Relaxed structures: Pnma CaSc2O4(001) on P-3m1 Ho2O2Se(0001)

2 cells of CaSc2O4(001) on 5 of Ho2O2Se(0001), with [010] along [1-100]; the film is strained by +4.5% and +0.6% in the plane and −1.5% along its normal. The learned potential PET-MAD placed the film on the substrate, for up to three pairs of terminations. DFT then relaxed up to 6 Å on each side of the interface, with the rest of the substrate held and the rest of the film rigid, and the same atoms of each slab alone.

The interface (16 Ca, 30 Ho, 94 O, 32 Sc and 15 Se atoms), relaxed in r2SCAN+rVV10:
187
Lattice="0 6.5639 0 -9.4742 -3.282 0 0 0 56" pbc="T T F"
O -5.684 -1.094 7.537
O -7.579 2.188 7.537
O -3.79 2.188 7.537
O 0 2.188 7.537
O -1.895 5.47 7.537
Ho -7.581 -2.189 8.113
Ho -5.686 1.093 8.113
Ho -1.896 1.093 8.113
Ho -3.791 4.375 8.113
Ho -0.001 4.375 8.113
Se -7.58 0.002 10.113
Se -3.79 0.002 10.113
Se -0.001 0.002 10.113
Se -5.685 3.284 10.113
Se -1.895 3.284 10.113
Ho -5.688 -1.095 12.112
Ho -7.583 2.187 12.112
Ho -3.794 2.187 12.112
Ho -0.004 2.187 12.112
Ho -1.899 5.468 12.112
O -7.579 -2.188 12.694
O -5.684 1.094 12.694
O -1.895 1.094 12.694
O -3.79 4.376 12.694
O 0 4.376 12.694
O -5.684 -1.094 14.385
O -7.579 2.188 14.385
O -3.79 2.188 14.385
O 0 2.188 14.385
O -1.895 5.47 14.385
Ho -7.579 -2.188 14.947
Ho -5.684 1.094 14.947
Ho -1.895 1.094 14.947
Ho -3.79 4.376 14.947
Ho 0 4.376 14.947
Se -7.579 0 16.912
Se -3.79 0 16.912
Se 0 0 16.912
Se -5.684 3.282 16.912
Se -1.895 3.282 16.912
Ho -5.684 -1.094 18.876
Ho -7.579 2.188 18.876
Ho -3.79 2.188 18.876
Ho 0 2.188 18.876
Ho -1.895 5.47 18.876
O -7.579 -2.188 19.438
O -5.684 1.094 19.438
O -1.895 1.094 19.438
O -3.79 4.376 19.438
O 0 4.376 19.438
O -5.684 -1.094 21.13
O -7.579 2.188 21.13
O -3.79 2.188 21.13
O 0 2.188 21.13
O -1.895 5.47 21.13
Ho -7.572 -2.171 21.696
Ho -5.699 1.097 21.718
Ho -1.891 1.083 21.671
Ho -3.791 4.377 21.682
Ho 0 4.371 21.678
Se -1.921 3.23 23.515
Se -9.423 -3.237 23.627
Se -3.8 -0.086 23.741
Se -7.678 0.028 23.667
Se -5.619 3.4 23.778
Ho -1.697 5.373 25.358
Ho -3.734 1.967 25.708
Ho -7.516 2.393 25.669
Ho -0.286 2.376 25.663
Ho -6.095 -0.944 25.91
O -5.835 1.136 25.98
O -1.778 0.763 26.258
O -8.019 -2.026 26.402
O -9.168 1.232 26.49
O -2.187 3.497 26.462
O -4.675 4.697 27.403
O -4.068 1.414 27.792
O -6.968 2.766 28.169
O -6.911 -0.377 28.266
Ca -1.856 4.475 28.442
Ca -1.915 1.256 28.477
Sc -8.075 -2.088 28.577
Sc -8.218 1.178 28.568
Sc -4.89 -0.248 28.75
Sc -4.949 3.015 28.707
O -0.169 2.795 28.872
O -0.186 6.175 28.946
O -3.031 -0.419 29.684
O -3.03 2.999 29.724
O -5.34 1.294 30.22
O -5.349 4.552 30.179
O -8.24 1.213 30.639
O -8.189 -2.046 30.672
Sc -0.119 2.859 31.041
Sc -0.137 6.156 31.029
Sc -3.489 1.293 31.138
Sc -3.471 4.556 31.119
Ca -6.55 -0.387 31.477
Ca -6.558 2.894 31.502
O -1.418 1.256 31.663
O -1.409 4.533 31.701
O -3.959 -0.356 32.266
O -3.954 2.909 32.279
O -8.736 -0.383 32.947
O -8.736 2.899 32.947
O -6.178 -2.014 33.439
O -6.178 1.268 33.439
Ca -1.798 -0.39 33.656
Ca -1.798 2.892 33.656
Sc -8.208 -2.026 34.115
Sc -4.891 -0.369 34.09
Sc -8.208 1.256 34.115
Sc -4.891 2.913 34.09
O -3.467 1.255 34.47
O -3.467 4.537 34.47
O -0.628 1.268 35.047
O -0.628 4.551 35.047
O -7.775 -0.385 35.573
O -7.775 2.897 35.573
O -4.935 -0.369 36.152
O -4.935 2.913 36.152
Sc -3.511 1.253 36.531
Sc -0.193 2.909 36.506
Sc -3.511 4.535 36.531
Sc -0.193 6.191 36.506
Ca -6.606 -2.01 36.964
Ca -6.606 1.272 36.964
O -2.225 -0.384 37.181
O -2.225 2.898 37.181
O -9.141 -2.017 37.673
O -9.141 1.266 37.673
O -4.404 1.266 38.418
O -4.404 4.548 38.418
O -6.962 -0.384 38.91
O -6.962 2.898 38.91
Ca -1.869 1.273 39.127
Ca -1.869 4.555 39.127
Sc -8.247 -2.028 39.559
Sc -4.931 -0.373 39.585
Sc -8.247 1.254 39.559
Sc -4.931 2.909 39.585
O -0.198 2.912 39.94
O -0.198 6.194 39.94
O -3.039 -0.384 40.516
O -3.039 2.898 40.516
O -5.363 1.27 41.044
O -5.363 4.552 41.044
O -8.203 -2.028 41.621
O -8.203 1.254 41.621
Sc -3.471 1.255 41.975
Sc -0.153 2.916 42
Sc -3.471 4.537 41.975
Sc -0.153 6.197 42
Ca -6.536 -0.391 42.435
Ca -6.536 2.891 42.435
O -1.44 1.269 42.65
O -1.44 4.551 42.65
O -3.996 -0.383 43.144
O -3.996 2.899 43.144
O -8.677 -0.383 43.808
O -8.677 2.898 43.808
O -6.108 -2.024 44.377
O -6.108 1.258 44.377
Ca -1.724 -0.386 44.647
Ca -1.724 2.896 44.647
Sc -8.212 -2.025 44.968
Sc -4.885 -0.381 45.026
Sc -8.212 1.257 44.968
Sc -4.885 2.901 45.026
O -3.46 1.257 45.392
O -3.46 4.539 45.392
O -0.553 1.257 45.879
O -0.553 4.539 45.879
O -7.635 -0.384 46.341
O -7.635 2.898 46.341
O -4.862 -0.382 47.28
Sc -3.233 1.255 47.347
O -4.862 2.9 47.28
Sc -3.233 4.537 47.347
Sc -0.028 2.896 47.506
Sc -0.028 6.178 47.506
Ca -6.626 -2.025 47.613
Ca -6.626 1.257 47.613
O -2.13 -0.386 47.739
O -2.13 2.896 47.739
O -8.733 -2.026 48.389
O -8.733 1.256 48.389

The strained slab of Pnma CaSc2O4(001) alone (16 Ca, 64 O and 32 Sc atoms), relaxed in r2SCAN+rVV10:
112
Lattice="0 6.5639 0 -9.4742 -3.282 0 0 0 34.56" pbc="T T F"
O -4.008 1.258 6.934
O -4.008 4.54 6.934
O -6.883 -0.385 7.582
O -6.883 2.896 7.582
Ca -1.91 1.259 7.712
Ca -1.911 4.54 7.711
Sc -4.783 -0.381 7.821
Sc -4.783 2.9 7.821
Sc -7.995 -2.027 7.973
Sc -7.996 1.254 7.973
O -0.132 2.9 8.056
O -0.132 6.181 8.057
O -2.917 -0.384 8.978
O -2.917 2.899 8.978
O -5.296 1.254 9.434
O -5.297 4.536 9.435
O -8.194 -2.026 9.934
O -8.194 1.256 9.934
Sc -0.145 2.899 10.303
Sc -0.145 6.181 10.303
Sc -3.483 1.255 10.354
Sc -3.483 4.537 10.354
Ca -6.466 -0.388 10.681
Ca -6.466 2.894 10.681
O -1.377 1.257 10.929
O -1.377 4.538 10.93
O -3.947 -0.385 11.509
O -3.947 2.897 11.509
O -8.743 -0.386 12.182
O -8.743 2.896 12.182
O -6.186 -2.017 12.674
O -6.186 1.265 12.674
Ca -1.806 -0.393 12.891
Ca -1.806 2.889 12.891
Sc -8.216 -2.029 13.35
Sc -4.899 -0.372 13.325
Sc -8.216 1.253 13.35
Sc -4.899 2.91 13.325
O -3.475 1.252 13.704
O -3.475 4.534 13.704
O -0.636 1.266 14.282
O -0.636 4.548 14.282
O -7.783 -0.388 14.808
O -7.783 2.894 14.808
O -4.943 -0.372 15.387
O -4.943 2.91 15.387
Sc -0.201 2.906 15.74
Sc -0.201 6.188 15.74
Sc -3.519 1.25 15.765
Sc -3.519 4.532 15.765
Ca -6.614 -2.013 16.199
Ca -6.614 1.269 16.199
O -2.233 -0.387 16.416
O -2.233 2.896 16.416
O -9.149 -2.02 16.908
O -9.149 1.263 16.908
O -4.412 1.263 17.652
O -4.412 4.545 17.652
O -6.97 -0.387 18.145
O -6.97 2.895 18.145
Ca -1.877 1.27 18.362
Ca -1.877 4.552 18.362
Sc -8.255 -2.031 18.794
Sc -4.939 -0.376 18.82
Sc -8.255 1.251 18.794
Sc -4.939 2.906 18.82
O -0.205 2.909 19.174
O -0.205 6.191 19.174
O -3.047 -0.387 19.75
O -3.047 2.895 19.75
O -5.371 1.267 20.279
O -5.371 4.549 20.279
O -8.211 -2.031 20.856
O -8.211 1.251 20.856
Sc -3.479 1.252 21.21
Sc -0.161 2.913 21.235
Sc -3.479 4.534 21.21
Sc -0.161 6.194 21.235
Ca -6.544 -0.394 21.67
Ca -6.544 2.888 21.67
O -1.448 1.266 21.885
O -1.448 4.548 21.885
O -4.004 -0.386 22.379
O -4.004 2.896 22.379
O -8.685 -0.386 23.043
O -8.685 2.896 23.043
O -6.116 -2.027 23.612
O -6.116 1.255 23.612
Ca -1.732 -0.389 23.881
Ca -1.732 2.893 23.881
Sc -8.22 -2.028 24.203
Sc -8.22 1.254 24.203
Sc -4.893 -0.384 24.261
Sc -4.893 2.898 24.261
O -3.468 1.254 24.627
O -3.468 4.536 24.627
O -0.561 1.254 25.114
O -0.561 4.536 25.114
O -7.643 -0.387 25.576
O -7.643 2.895 25.576
O -4.87 -0.385 26.514
O -4.87 2.897 26.514
Sc -3.241 1.252 26.582
Sc -3.241 4.534 26.582
Sc -0.036 2.893 26.74
Sc -0.036 6.175 26.74
Ca -6.634 -2.028 26.848
Ca -6.634 1.254 26.848
O -2.138 -0.389 26.973
O -2.138 2.893 26.973
O -8.742 -2.029 27.623
O -8.742 1.253 27.623
